Relaxed point defects in Mg3BN3 (P63/mmc)

Each is one defect in a periodic cell, named by the atoms that it adds and removes. Nearby atoms may have rearranged, and its site needn't be the most stable one. Unless it was free, the lattice is the bulk crystal's, which may come from another functional.

One interstitial P atom (B18Mg54N54P, charge -2, atomic moments summing to 0.7 μB), loosely relaxed in r2SCAN:
127
Lattice="10.6048 0 0 5.3024 9.184 0 0 0 16.0057" pbc="T T T"
B 5.321 3.058 0.036
B 10.618 6.113 0.023
B 8.808 3.107 0.095
B 8.934 9.171 0.125
B 3.841 6.532 0.181
N 4.698 7.794 0.315
P 0.761 0.84 0.741
N 7.135 6.14 1.246
N 7.141 0.078 1.261
N 12.436 3.197 1.265
N 5.341 3.087 1.377
N 8.766 3.228 1.429
N 10.624 6.15 1.365
N 3.752 0.014 1.462
N 3.516 6.062 1.518
Mg 3.501 2.135 1.94
Mg 12.43 5.119 1.913
Mg 5.344 5.169 1.923
Mg 7.164 8.126 1.9
Mg 14.121 8.163 1.917
Mg 7.096 2.055 1.982
Mg 8.806 5.227 1.987
Mg 10.785 8.191 1.953
Mg 10.595 2.588 2.132
Mg 3.579 6.174 3.733
Mg 3.617 0.04 3.779
Mg 10.682 0.167 3.945
Mg 5.315 3.115 3.908
Mg 10.652 6.164 3.94
N 3.564 2.079 3.997
N 7.073 2.091 4.03
N 5.341 5.143 3.995
N 8.856 5.2 4.029
N 12.408 5.167 4.01
N 7.118 8.238 3.957
N 10.686 8.201 3.998
N 14.238 8.264 3.957
Mg 7.14 0.054 4.12
N 10.592 2.217 4.09
Mg 8.78 3.168 4.057
Mg 7.07 6.194 4.117
Mg 1.829 3.141 4.176
Mg 3.611 2.024 6.024
Mg 5.259 5.139 6.014
Mg 12.445 5.242 6.027
Mg 10.6 8.201 6.019
Mg 14.251 8.166 5.99
Mg 7.144 8.287 5.996
Mg 7.06 2.123 6.059
Mg 10.585 2.137 6.087
Mg 8.893 5.186 6.057
N 7.127 0.035 6.559
N 0.059 0.084 6.625
N 1.826 3.132 6.572
N 7.078 6.21 6.559
N 5.308 3.11 6.701
N 8.822 3.151 6.726
N 10.645 6.184 6.698
N 3.584 0.038 6.753
N 3.582 6.197 6.761
B 1.803 3.086 7.911
B 7.078 6.155 7.898
B 12.395 9.179 7.899
B 0.028 0.02 7.964
B 5.289 3.08 8.04
B 10.634 6.138 8.037
B 8.824 3.113 8.069
B 3.541 6.131 8.099
B 8.871 9.182 8.094
N 1.763 3.029 9.246
N 7.08 6.093 9.235
N 12.359 9.153 9.236
N 5.295 9.148 9.297
N 5.281 3.044 9.376
N 8.831 3.063 9.406
N 3.507 6.07 9.435
N 10.617 6.09 9.373
N 8.854 9.147 9.431
Mg 8.814 0.95 9.958
Mg 1.727 1.028 9.994
Mg 5.36 1.01 10.009
Mg 3.48 3.991 10.05
Mg 10.675 4.049 10.01
Mg 7.015 4.109 10.002
Mg 5.341 7.109 9.966
Mg 8.821 7.062 9.998
Mg 12.351 7.163 10.012
N 8.783 1.02 11.949
Mg 8.827 3.046 11.888
Mg 3.529 6.07 11.948
Mg 8.838 9.153 11.909
N 1.783 0.962 11.988
N 5.298 0.997 12.036
N 7.057 4.05 12.029
N 10.603 4.041 12.039
N 5.305 7.043 11.953
N 8.848 7.105 12.026
N 12.371 7.11 12.045
Mg 5.269 3.047 12.121
N 3.497 4.04 12.088
Mg 10.616 6.083 12.087
Mg 5.278 9.122 12.121
Mg 7.074 6.093 12.17
Mg 12.362 9.149 12.179
Mg 1.759 2.978 12.269
Mg 8.847 1.071 13.989
Mg 5.182 7.016 14.021
Mg 1.746 0.887 14.079
Mg 5.243 0.983 14.08
Mg 7.086 4.02 14.069
Mg 10.569 4.018 14.096
Mg 12.467 7.044 14.118
Mg 8.872 7.156 14.071
Mg 3.458 4.124 14.207
N 15.815 9.1 14.161
N 1.709 2.952 14.603
N 7.084 6.087 14.573
N 12.372 9.179 14.589
N 5.302 3.025 14.7
N 10.604 6.083 14.689
N 8.808 3.037 14.766
N 3.521 6.074 14.846
N 8.874 9.123 14.79
B 5.139 8.835 15.512
B 7.119 0.036 15.926
B 7.089 6.129 15.913
B 1.587 2.684 15.975
